Relaxed surfaces of K2VTe3O12 (R-3m)

Miller indices refer to the conventional cell with roughly a = 7.3 Å, c = 17.3 Å. A slab's termination, or an adsorbate's site, needn't be the most stable one. Unless it was free, the lattice is the bulk crystal's, which may come from another functional.

A (10-14) slab (6 K, 36 O, 9 Te and 3 V atoms, net moment 1 μB), relaxed in r2SCAN+rVV10 with the first 24 atoms held:
54
Lattice="7.1366 0 0 0 10.0066 0 0 0 26.0783" pbc="T T F"
O 1.413 0.855 11.349
O 5.723 0.855 11.349
O 2.18 3.33 11.286
O 4.957 3.33 11.286
V 3.568 4.571 11.674
Te 0 9.574 11.674
O 1.413 8.288 11.999
O 5.723 8.288 11.999
O 2.18 5.812 12.062
O 4.957 5.812 12.062
K 0 3.197 13.31
O 0 0.221 13.428
O 3.568 3.831 13.427
O 0 6.272 13.388
Te 1.784 7.03 13.427
Te 5.352 7.03 13.427
K 3.568 0.856 13.544
O 3.568 7.788 13.466
O 1.389 8.247 14.792
O 5.748 8.247 14.792
O 2.155 5.771 14.855
O 4.982 5.771 14.855
Te 3.568 4.485 15.18
V 0 9.488 15.18
O 4.477 5.211 6.84
O 7.111 8.858 7.113
K 6.962 4.731 7.447
O 2.027 5.958 7.984
Te 3.394 4.781 8.21
O 2.161 3.27 8.394
V 7.113 9.793 8.383
O 1.421 0.788 8.518
O 5.683 0.789 8.524
O 4.858 3.313 8.508
O 7.131 2.769 9.827
K 2.968 7.902 9.843
Te 1.808 2.11 9.906
Te 5.289 2.127 9.903
O 3.774 5.35 9.941
O 0.037 8.845 9.884
O 3.545 1.28 9.961
O 6 0.986 15.183
O 2.174 3.104 15.399
O 1.503 0.609 15.497
O 5.126 3.355 15.555
O 3.777 1.009 16.32
K 0.022 5.297 16.497
K 3.615 8.046 16.459
Te 5.45 1.89 16.736
Te 1.967 1.832 16.816
O 6.86 9.301 16.783
O 0.09 2.612 16.935
O 3.445 4.967 16.932
O 5.043 2.046 18.472

A (10-14) slab (6 K, 36 O, 9 Te and 3 V atoms, net moment 1 μB), relaxed in r2SCAN+rVV10 with the first 26 atoms held:
54
Lattice="7.1366 0 0 0 10.0066 0 0 0 26.0793" pbc="T T F"
K 0 3.369 11.17
O 0 6.444 11.248
O 0 0.394 11.287
O 3.568 4.004 11.286
Te 1.784 7.202 11.287
Te 5.352 7.202 11.287
O 3.568 7.96 11.326
K 3.568 1.029 11.403
O 2.155 5.944 12.714
O 4.982 5.944 12.714
O 1.389 8.42 12.652
O 5.748 8.42 12.652
Te 3.568 4.658 13.04
V 0 9.661 13.04
O 1.389 0.895 13.428
O 5.748 0.895 13.428
O 2.155 3.371 13.365
O 4.982 3.371 13.365
K 3.568 8.286 14.676
O 3.568 1.355 14.754
Te 1.784 2.113 14.793
Te 5.352 2.113 14.793
O 0 2.871 14.832
O 3.568 5.311 14.793
O 0 8.921 14.792
K 0 5.946 14.91
O 7.044 9.283 7.721
O 3.546 5.262 7.829
Te 5.336 2.462 8.009
K 7.132 6.467 8.093
O 6.529 3.755 8.443
O 3.902 3.088 9.1
O 1.38 1.104 9.261
O 5.671 1.151 9.367
V 3.607 4.91 9.386
Te 0.055 9.831 9.449
O 2.164 5.861 9.947
O 4.972 5.934 9.901
O 1.385 8.376 9.857
O 5.764 8.445 9.899
O 2.164 3.454 16.133
O 1.385 0.939 16.222
O 5.764 0.87 16.18
O 4.972 3.382 16.178
Te 0.055 9.491 16.63
V 3.607 4.405 16.693
O 5.671 8.164 16.712
O 1.38 8.211 16.819
O 3.902 6.228 16.98
O 6.529 5.56 17.636
K 7.132 2.848 17.986
Te 5.336 6.853 18.071
O 3.546 4.054 18.25
O 7.044 0.032 18.358

A (10-14) slab (6 K, 36 O, 9 Te and 3 V atoms, net moment 1 μB), relaxed in r2SCAN+rVV10 with the first 18 atoms held:
54
Lattice="7.1366 0 0 0 10.0066 0 0 0 24.8302" pbc="T T F"
O 1.413 0.855 11.349
O 5.723 0.855 11.349
O 2.18 3.33 11.286
O 4.957 3.33 11.286
V 3.568 4.571 11.674
Te 0 9.574 11.674
O 1.413 8.288 11.999
O 5.723 8.288 11.999
O 2.18 5.812 12.062
O 4.957 5.812 12.062
K 0 3.197 13.31
O 0 0.221 13.428
O 3.568 3.831 13.427
O 0 6.272 13.388
Te 1.784 7.03 13.427
Te 5.352 7.03 13.427
K 3.568 0.856 13.544
O 3.568 7.788 13.466
K 3.568 7.962 6.789
O 1.12 8.752 7.291
O 6.017 8.752 7.291
O 2.213 5.742 7.497
O 4.923 5.742 7.497
Te 3.568 4.758 8.203
V 0 9.552 8.287
O 1.332 0.87 8.546
O 5.805 0.87 8.546
O 2.201 3.371 8.504
O 4.935 3.371 8.504
K 0 5.609 8.974
O 3.568 1.347 9.949
Te 1.79 2.086 9.879
Te 5.346 2.086 9.879
O 0 8.826 9.9
O 0 2.87 9.982
O 3.568 5.258 10.024
O 1.367 8.198 14.83
O 5.769 8.198 14.83
O 2.185 5.767 14.879
O 4.952 5.767 14.879
Te 3.568 4.425 15.199
O 2.152 3.069 15.307
O 4.985 3.069 15.307
V 0 9.34 15.518
O 1.306 0.602 15.835
O 5.83 0.602 15.835
K 3.568 8.518 16.317
K 0 5.783 16.429
O 3.568 1.176 16.693
O 0 2.937 16.69
Te 1.795 2.078 16.9
Te 5.341 2.078 16.9
O 3.568 4.629 17.016
O 0 8.635 16.975

A (01-15) slab (8 K, 48 O, 12 Te and 4 V atoms, net moment 2 μB), relaxed in r2SCAN+rVV10 with the first 30 atoms held:
72
Lattice="7.1366 0 0 3.5683 11.7614 0 0 0 27.492" pbc="T T F"
O 3.568 0.772 11.767
O 1.413 2.308 11.976
O 5.723 2.308 11.976
K 3.568 8.427 11.965
O 7.137 4.45 12.34
Te 1.784 0.468 12.463
Te 5.352 0.468 12.463
V 7.137 6.348 12.463
O 7.137 8.247 12.585
O 5.723 10.389 12.949
O 8.55 10.389 12.949
K 3.568 4.27 12.96
O 7.137 0.163 13.158
O 5.748 6.14 13.746
O 8.525 6.14 13.746
Te 7.137 9.523 13.954
O 2.18 1.144 14.162
O 4.957 1.144 14.162
O 3.568 7.12 14.75
K 7.137 3.014 14.948
O 5.723 8.656 14.959
O 8.55 8.656 14.959
O 7.137 10.798 15.323
V 3.568 0.936 15.446
Te 5.352 6.816 15.446
Te 8.921 6.816 15.446
O 3.568 2.834 15.568
O 2.155 4.976 15.932
O 4.982 4.976 15.932
K 3.568 10.619 15.943
O 4.73 5.405 7.816
O 5.989 0.127 8.164
Te 3.75 8.852 8.176
O 2.408 7.135 8.319
O 4.682 10.58 8.478
O 7.211 6.143 8.798
K 4.13 2.05 9.142
O 5.06 7.912 9.205
Te 5.358 5.895 9.416
V 10.542 11.598 9.398
O 7.169 1.788 9.624
Te 1.81 5.939 9.598
O 9.881 9.56 9.581
O 1.506 4.055 9.915
O 5.754 4.028 9.958
K 7.082 9.674 10.187
O 3.582 5.627 10.314
O 9.231 11.599 10.735
O 4.901 11.53 10.804
Te 7.156 3.148 10.931
O 5.815 6.506 11.156
O 8.547 6.774 11.18
O 7.179 6.414 16.086
O 2.08 0.669 16.586
O 4.949 0.582 16.869
Te 3.542 4.132 16.945
O 5.016 7.403 17.142
O 9.374 7.611 17.09
O 7.08 1.913 17.682
O 2.101 3.203 17.943
O 4.963 3.3 17.992
Te 1.709 1.322 18.259
O 3.562 5.359 18.361
Te 5.294 1.499 18.459
K 6.449 5.488 18.616
V 2.768 6.991 18.715
K 5.929 9.224 18.868
O 3.455 1.17 19.077
O 4.67 11.6 19.084
O 8.514 6.749 19.529
O 3.708 8 19.568
O 5.913 1.295 20.111

A (11-23) slab (8 K, 48 O, 12 Te and 4 V atoms, net moment 2 μB), relaxed in r2SCAN+rVV10 with the first 28 atoms held:
72
Lattice="7.0143 0 0 -3.3839 11.8157 0 0 0 27.608" pbc="T T F"
O 2.107 2.824 11.89
O 0.013 1.297 11.962
O 4.234 1.332 11.977
K -1.468 6.917 12.219
Te 0.37 3.119 12.521
V 3.877 3.119 12.521
Te 2.185 9.027 12.521
O 2.165 10.965 12.454
O 2.205 7.089 12.589
K -1.176 11.137 12.824
O 0.727 4.941 13.081
O 3.52 4.907 13.066
O 5.647 3.414 13.152
O 0.85 9.198 13.822
O 3.644 9.209 13.786
Te 2.185 5.794 14.032
O 3.52 2.39 14.242
O 0.727 2.38 14.278
O -1.277 8.174 14.911
O 3.644 6.648 14.983
O 0.85 6.682 14.998
K 5.547 0.451 15.24
Te 2.185 2.561 15.542
O 2.165 4.499 15.475
V 0.493 8.469 15.542
Te 4 8.469 15.542
O 2.205 0.624 15.61
K -1.176 4.672 15.845
O -2.628 9.986 7.847
O -0.21 3.674 8.13
Te -1.693 6.642 8.173
O 4.307 4.879 8.373
O -0.185 8.166 8.419
O 1.995 9.46 8.812
O 4.027 7.64 9.073
K 1.48 1.708 9.218
V 3.778 9.615 9.263
Te 5.635 3.888 9.494
O 5.507 1.841 9.58
Te 0.284 9.515 9.616
O -0.847 5.886 9.713
O 3.465 11.382 9.946
K 2.118 5.734 10.122
O 0.609 11.369 10.078
O -1.476 9.824 10.165
O 0.091 3.799 10.77
O 4.295 3.959 10.829
Te 5.549 0.479 10.957
O 3.406 8.885 11.164
O 0.648 8.691 11.261
O -2.71 10.352 15.979
O 2.216 8.8 16.134
O 0.053 10.215 16.37
O 0.673 2.832 16.695
O 3.559 2.784 16.94
O 0.011 7.456 17.135
Te -1.396 11.151 17.132
O 4.372 7.834 17.286
O 0.636 0.337 17.883
O 5.553 1.496 18.098
O 3.391 0.14 18.293
V 0.249 2.324 18.334
K 2.27 10.305 18.541
Te -0.975 8.076 18.615
O -1.663 9.89 18.579
Te 3.774 1.947 18.697
K 2.452 6.569 18.844
O -0.356 3.675 18.921
O 1.909 2.368 19.027
O 0.554 8.462 19.528
O -1.983 7.011 19.65
O 4.253 2.555 20.296

A (01-12) slab (6 K, 36 O, 9 Te and 3 V atoms, net moment 1 μB), relaxed in r2SCAN+rVV10 with the first 25 atoms held:
54
Lattice="7.0143 0 0 0 7.1366 0 0 0 30.5653" pbc="T T F"
O 5.549 0 12.29
K 2.207 0 12.698
O 0.013 2.155 12.754
O 4.234 2.18 12.782
O 0.013 4.982 12.754
O 4.234 4.957 12.782
O 2.107 3.568 13.335
Te 0.37 3.568 14.032
V 3.877 3.568 14.032
O 5.647 3.568 14.728
O 0.727 2.155 15.31
O 3.52 2.18 15.282
O 0.727 4.982 15.31
O 3.52 4.957 15.282
K 5.547 0 15.366
O 2.205 0 15.774
Te 2.185 1.784 16.533
Te 2.185 5.352 16.533
O 2.165 3.568 17.291
K 5.838 3.568 17.7
O 0.85 1.389 17.784
O 3.644 1.413 17.755
O 0.85 5.748 17.784
O 3.644 5.723 17.755
O 5.737 0 18.337
O 0.99 0 7.795
O 5.582 -0.001 8.673
Te 3.596 0 9.133
V 0.225 0 9.201
O 1.967 0.001 10.144
O 4.074 1.472 10.297
O 6.958 1.523 10.26
O 6.959 5.614 10.261
O 4.074 5.665 10.297
K 1.99 3.567 10.661
O 5.534 3.569 10.797
Te 5.569 1.803 11.512
Te 5.569 5.334 11.511
Te 3.993 0.006 19.043
V 0.445 7.066 19.09
O 2.228 7.1 19.693
O 0.03 1.631 20.005
O 4.342 1.438 20.273
O 4.394 5.652 20.251
O 6.971 6.174 20.379
K 2.263 3.474 20.642
O 5.129 3.494 21.298
Te 5.91 1.772 21.478
Te 5.154 5.407 22.031
O 5.176 0.253 22.404
O 0.209 2.063 22.681
O 3.587 5.149 22.872
O 6.68 5.135 22.931
K 1.621 6.876 22.979

A (20-25) slab (10 K, 60 O, 15 Te and 5 V atoms, net moment 1 μB), relaxed in r2SCAN+rVV10 with the first 35 atoms held:
90
Lattice="7.1366 0 0 -3.5683 15.3298 0 0 0 26.7156" pbc="T T F"
Te 1.784 5.665 11.307
Te 5.352 5.665 11.307
Te 0 13.33 11.307
O 3.568 4.918 11.442
O -1.413 12.152 11.918
O 1.413 12.152 11.918
O 0 2.552 12.038
K 3.568 1.907 12.07
O 2.18 7.163 12.357
O 4.957 7.163 12.357
V 3.568 8.459 12.451
O -2.18 9.756 12.545
O 2.18 9.756 12.545
K 3.568 15.012 12.833
O 0 14.367 12.864
O 1.413 4.767 12.985
O 5.723 4.767 12.985
O 3.568 12 13.46
Te 0 3.589 13.595
Te -1.784 11.254 13.595
Te 1.784 11.254 13.595
O 0 10.507 13.731
O 1.413 2.411 14.206
O 5.723 2.411 14.206
O 3.568 8.14 14.326
K 0 7.496 14.358
O -1.389 12.751 14.646
O 1.389 12.751 14.646
V 0 14.048 14.74
O 2.18 0.015 14.834
O 4.957 0.015 14.834
K 3.568 5.27 15.121
O 0 4.626 15.153
O -2.155 10.355 15.273
O 2.155 10.355 15.273
O -0.292 12.087 6.974
O 4.052 7.652 7.47
O 1.286 14.616 7.596
O -1.54 14.548 7.777
K 2.263 11.586 7.888
V -1.038 12.761 8.22
O 0.879 2.047 8.625
K 3.748 3.953 8.605
O -2.345 11.869 8.556
O 1.877 9.024 8.794
Te 3.251 7.865 9.05
Te 5.195 0.174 9.105
Te 1.608 0.318 9.223
O 3.394 1.086 9.218
O 3.424 14.824 9.226
O 2.147 6.346 9.541
O 0.227 12.487 9.619
O 5.659 1.871 9.707
O 4.86 6.469 9.672
V 0.179 2.779 10.228
O 1.442 4.019 10.305
O 5.994 4.127 10.299
K -0.237 9.402 10.495
O -1.468 14.259 10.5
O 3.8 8.737 10.624
O 1.192 1.241 10.82
O 1.329 14.7 10.794
O 0.024 6.401 11.18
O 3.585 2.301 15.704
Te 1.805 1.519 15.917
Te 5.368 1.547 15.897
Te 3.58 9.162 15.918
O 0.001 0.774 16.023
O 2.23 7.783 16.311
O 5.036 7.941 16.359
O -0.181 13.663 16.543
O 5.755 3.052 16.912
O 1.376 3.007 16.954
O -1.2 5.64 17.267
V 0.015 4.267 17.409
O 1.405 5.51 17.416
K 0.753 11.056 17.412
O 2.298 0.593 17.508
O 4.96 0.73 17.638
O 3.436 9.809 17.618
K -3.13 13.787 17.603
O 0.092 8.019 17.719
O 3.672 6.293 18.083
Te 1.879 7.202 18.101
Te 5.426 7.254 18.098
Te 0.22 14.595 18.123
K 3.568 3.599 18.424
O 1.612 13.493 18.526
O -0.077 4.02 18.979
O -0.963 14.237 19.429

A (10-11) slab (8 K, 48 O, 12 Te and 4 V atoms), relaxed in r2SCAN+rVV10 with the first 18 atoms held:
72
Lattice="7.0143 0 0 -0.2466 12.2883 0 0 0 27.1794" pbc="T T F"
O 3.741 2.211 12.541
O 0.111 8.355 12.541
O 6.534 2.219 12.578
O 5.096 4.653 12.578
O 2.904 8.363 12.578
O 1.466 10.797 12.578
K 1.423 4.985 12.815
K 4.807 11.13 12.815
Te 5.076 2.999 13.59
Te 1.445 9.143 13.59
K 1.714 1.013 14.364
K 5.098 7.157 14.364
O 5.056 1.345 14.601
O 3.617 3.779 14.601
O 6.41 3.788 14.638
O 1.425 7.49 14.601
O -0.013 9.923 14.601
O 2.78 9.932 14.638
Te 5.044 7.172 7.897
K 5.586 11.841 8.623
K 1.644 4.044 8.652
O 5.072 5.473 8.702
O 3.496 7.861 8.737
O 6.402 8.054 8.729
O 0.177 1.86 8.851
O 1.253 11.486 8.852
O 2.981 1.697 8.976
O 3.737 3.813 10.23
O 1.39 7.563 10.342
O 2.89 9.944 10.333
O 5.127 1.461 10.412
O 6.573 3.947 10.41
V 3.372 1.868 10.518
O 0.035 9.863 10.509
Te 6.934 1.991 10.645
Te 1.433 11.261 10.627
Te 5.038 5.013 10.691
Te 3.152 8.113 10.688
V 6.714 8.205 10.785
O 3.537 6.252 11.018
O 6.256 6.399 10.996
O 4.95 8.616 10.975
O 1.664 2.546 11.134
O 0.199 0.117 11.173
O 3.032 0.159 11.154
O 4.858 9.596 16.046
O 3.489 11.983 16.025
O 6.322 12.026 16.006
O 1.571 3.526 16.205
O 0.265 5.744 16.183
O 2.984 5.891 16.162
V 6.822 3.938 16.395
Te 3.369 4.029 16.491
Te 1.483 7.13 16.488
Te 6.602 10.152 16.535
Te 5.088 0.881 16.552
O 6.486 2.279 16.671
V 3.15 10.274 16.662
O 3.631 2.199 16.846
O 5.131 4.58 16.838
O -0.052 8.195 16.769
O 1.395 10.682 16.768
O 2.785 8.329 16.949
O 3.54 10.446 18.203
O 5.268 0.656 18.328
O 6.344 10.282 18.328
O 3.025 4.282 18.442
O 0.119 4.088 18.45
O 1.449 6.67 18.478
K 4.877 8.098 18.528
K 0.935 0.302 18.556
Te 1.477 4.971 19.282

A (11-23) slab (8 K, 48 O, 12 Te and 4 V atoms), relaxed in r2SCAN+rVV10 with the first 31 atoms held:
72
Lattice="7.0143 0 0 -3.3839 11.8157 0 0 0 27.4341" pbc="T T F"
O -1.524 10.405 11.68
O 0.604 8.913 11.767
O 3.397 8.879 11.752
K 5.3 2.682 12.009
O 1.918 6.73 12.244
Te 1.939 4.792 12.312
V 0.247 10.7 12.312
Te 3.754 10.7 12.312
O 1.959 2.855 12.379
K -1.423 6.903 12.614
O 0.48 0.706 12.871
O 3.273 0.672 12.856
O 2.017 10.995 12.943
O 0.604 4.964 13.612
O 3.397 4.974 13.576
Te 1.939 1.56 13.822
O -0.111 9.971 14.032
O 4.111 9.961 14.068
O 5.491 3.94 14.701
O 0.604 2.447 14.788
O 3.397 2.413 14.773
K 1.916 8.032 15.03
O 1.918 0.264 15.265
V 0.247 4.235 15.333
Te 3.754 4.235 15.333
Te -1.445 10.143 15.333
O -1.425 8.205 15.4
K 5.591 0.437 15.635
O -0.111 6.022 15.877
O 4.111 6.056 15.892
O 2.017 4.53 15.964
Te 5.692 2.29 7.996
O 0.496 11.155 8.047
O 6.51 0.378 8.073
O 4.568 4.025 8.516
O 2.264 5.183 8.691
O 0.132 3.054 8.856
Te 0.168 5.378 9.158
K -1.412 9.126 9.311
O 2.188 9.411 9.341
Te 1.828 11.35 9.259
O 4.798 1.557 9.508
V 3.761 5.221 9.483
O 0.628 7.234 9.685
K 1.958 1.25 9.863
O -1.527 5.911 9.928
O 3.413 7.084 9.943
O 3.336 11.5 10.562
Te 1.997 8.059 10.74
O 0.584 11.336 10.686
O 0.584 4.662 10.922
O 3.377 4.487 11.033
O 0.063 10.444 16.539
O -2.786 10.33 16.637
O -0.23 3.671 16.829
Te -1.434 6.817 16.921
O 4.107 3.559 17.068
O 2.141 9.251 17.486
O 0.072 7.741 17.816
O 4.19 7.618 17.949
O 5.558 1.647 18.145
Te 0.429 9.615 18.205
O -1.35 5.509 18.285
V 3.901 9.357 18.302
Te 5.545 3.489 18.493
K 2.132 5.11 18.693
O -1.391 9.717 18.748
O 0.118 3.443 19.431
O 0.885 10.818 19.446
K 2.926 1.302 19.532
O 4.189 3.624 19.699
O 3.317 9.613 19.742

A (10-11) slab (12 K, 72 O, 18 Te and 6 V atoms, net moment 2 μB), relaxed in r2SCAN+rVV10 with the first 42 atoms held:
108
Lattice="7.0143 0 0 -0.2466 12.2883 0 0 0 32.9891" pbc="T T F"
K 1.423 4.985 12.815
K 4.807 11.13 12.815
Te 5.076 2.999 13.59
Te 1.445 9.143 13.59
K 1.714 1.013 14.364
K 5.098 7.157 14.364
O 5.056 1.345 14.601
O 3.617 3.779 14.601
O 6.41 3.788 14.638
O 1.425 7.49 14.601
O -0.013 9.923 14.601
O 2.78 9.932 14.638
O 1.524 3.432 16.09
O 0.111 5.823 16.09
O 2.904 5.86 16.086
O 4.908 9.576 16.09
O 3.495 11.967 16.09
O 6.288 12.005 16.086
Te 5.076 0.927 16.495
Te 3.261 3.999 16.495
V 6.768 3.999 16.495
Te 1.445 7.071 16.495
V 3.137 10.143 16.495
Te 6.644 10.143 16.495
O 3.617 2.137 16.903
O 6.41 2.175 16.899
O 4.998 4.566 16.899
O -0.013 8.282 16.903
O 2.78 8.319 16.899
O 1.367 10.71 16.899
O 5.096 0.508 18.388
O 0.111 4.21 18.351
O 2.904 4.219 18.388
O 1.466 6.653 18.388
O 3.495 10.354 18.351
O 6.288 10.363 18.388
K 1.423 0.841 18.625
K 4.807 6.985 18.625
Te 1.445 4.999 19.399
Te 4.829 11.143 19.399
K 5.098 3.012 20.174
K 1.468 9.157 20.174
Te 5.038 7.156 7.895
K 1.641 4.009 8.649
K 5.528 11.829 8.64
O 5.054 5.459 8.703
O 3.494 7.878 8.725
O 6.377 8.068 8.725
O 1.229 11.465 8.809
O 0.144 1.837 8.867
O 3.012 1.647 8.981
O 3.749 3.774 10.207
O 1.382 7.586 10.312
O 2.886 9.942 10.347
O 6.56 3.939 10.42
O 5.123 1.411 10.491
V 3.366 1.846 10.528
O 0.009 9.854 10.533
Te 1.41 11.239 10.581
Te 6.925 1.984 10.663
Te 5.017 4.996 10.705
Te 3.152 8.102 10.673
V 6.71 8.172 10.795
O 6.24 6.4 10.928
O 3.503 6.231 10.953
O 4.931 8.612 11.012
O 1.672 2.532 11.107
O 0.209 0.101 11.189
O 2.994 0.136 11.175
O 1.435 10.716 12.521
O 3.742 2.298 12.555
O 6.593 2.291 12.582
O 5.063 4.748 12.604
O 0.093 8.239 12.555
O 2.855 8.246 12.576
O 0.036 5.896 20.413
O 2.798 5.903 20.434
O 4.842 9.394 20.385
O 6.163 11.844 20.434
O 3.312 11.851 20.407
O 1.455 3.426 20.468
O 0.144 1.717 21.814
O 2.928 1.753 21.8
O 1.219 11.61 21.883
O 4.974 5.53 21.977
O 6.402 7.911 22.036
O 3.665 7.742 22.061
V 3.195 5.97 22.194
Te 6.753 6.04 22.316
Te 4.888 9.146 22.284
Te 2.98 12.158 22.326
Te 1.481 2.903 22.408
V 6.786 0.008 22.461
O 5.029 0.443 22.498
O 2.882 4.288 22.456
O 0.005 4.201 22.642
O 3.345 10.203 22.569
O 1.509 6.556 22.677
O 6.156 10.368 22.782
O 0.125 0.207 24.008
O 2.994 0.017 24.122
O 1.661 2.677 24.18
K 4.377 2.313 24.349
O 3.528 6.074 24.264
O 6.411 6.264 24.264
O 4.851 8.683 24.286
K 1.249 10.133 24.34
Te 4.867 6.986 25.094

A (10-14) slab (10 K, 60 O, 15 Te and 5 V atoms, net moment 3 μB), relaxed in r2SCAN+rVV10 with the first 36 atoms held:
90
Lattice="7.1366 0 0 0 10.0066 0 0 0 33.0905" pbc="T T F"
K 0 3.197 13.31
O 0 0.221 13.428
O 3.568 3.831 13.427
O 0 6.272 13.388
Te 1.784 7.03 13.427
Te 5.352 7.03 13.427
K 3.568 0.856 13.544
O 3.568 7.788 13.466
O 1.389 8.247 14.792
O 5.748 8.247 14.792
O 2.155 5.771 14.855
O 4.982 5.771 14.855
Te 3.568 4.485 15.18
V 0 9.488 15.18
O 2.155 3.198 15.505
O 4.982 3.198 15.505
O 1.389 0.722 15.568
O 5.748 0.722 15.568
K 3.568 8.113 16.816
O 3.568 1.182 16.894
Te 1.784 1.94 16.933
Te 5.352 1.94 16.933
O 3.568 5.138 16.934
O 0 8.748 16.933
O 0 2.698 16.972
K 0 5.773 17.05
O 2.18 3.157 18.298
O 4.957 3.157 18.298
O 1.413 0.682 18.361
O 5.723 0.682 18.361
V 3.568 4.398 18.686
Te 0 9.402 18.686
O 1.413 8.115 19.012
O 5.723 8.115 19.012
O 2.18 5.639 19.074
O 4.957 5.639 19.074
O 4.372 5.217 6.844
O 7.052 8.802 7.129
K 6.886 4.822 7.5
O 1.974 5.976 8.143
Te 3.342 4.782 8.249
O 2.127 3.25 8.301
V 7.066 9.755 8.386
O 1.368 0.774 8.466
O 5.64 0.766 8.5
O 4.805 3.31 8.511
Te 1.759 2.109 9.831
O 7.079 2.77 9.77
K 2.96 7.931 9.846
O 3.493 1.262 9.918
Te 5.246 2.103 9.879
O 3.882 5.358 9.947
O 0.021 8.815 9.888
O 2.159 3.406 11.108
O 5.692 0.777 11.25
O 1.328 0.866 11.27
O 4.918 3.213 11.356
V 3.618 4.591 11.671
Te 7.103 9.555 11.686
O 1.418 8.335 12.022
O 5.696 8.298 12.001
O 2.238 5.831 12.057
O 4.973 5.774 12.105
K 3.588 0.766 20.188
O 3.311 3.672 20.348
K 0.048 2.831 20.355
Te 5.399 6.84 20.431
O 7.076 9.972 20.45
O 0.056 6.073 20.458
Te 1.838 6.878 20.453
O 3.628 7.646 20.492
O 5.084 5.429 21.779
O 1.396 8.06 21.809
O 4.723 2.548 21.933
O 5.792 7.936 21.904
O 2.415 5.695 22
Te 3.655 4.175 22.107
V 7.05 9.243 22.504
O 1.27 0.59 22.639
O 2.021 3.245 22.576
O 5.731 0.384 22.906
O 6.899 2.864 23.279
K 3.511 8.658 23.319
K 0.022 5.683 23.429
Te 5.193 2.072 23.781
O 3.435 1.275 23.944
Te 1.508 1.959 23.898
O 4.284 4.016 23.916
O 0.154 8.575 23.947
O 5.714 1.814 25.475
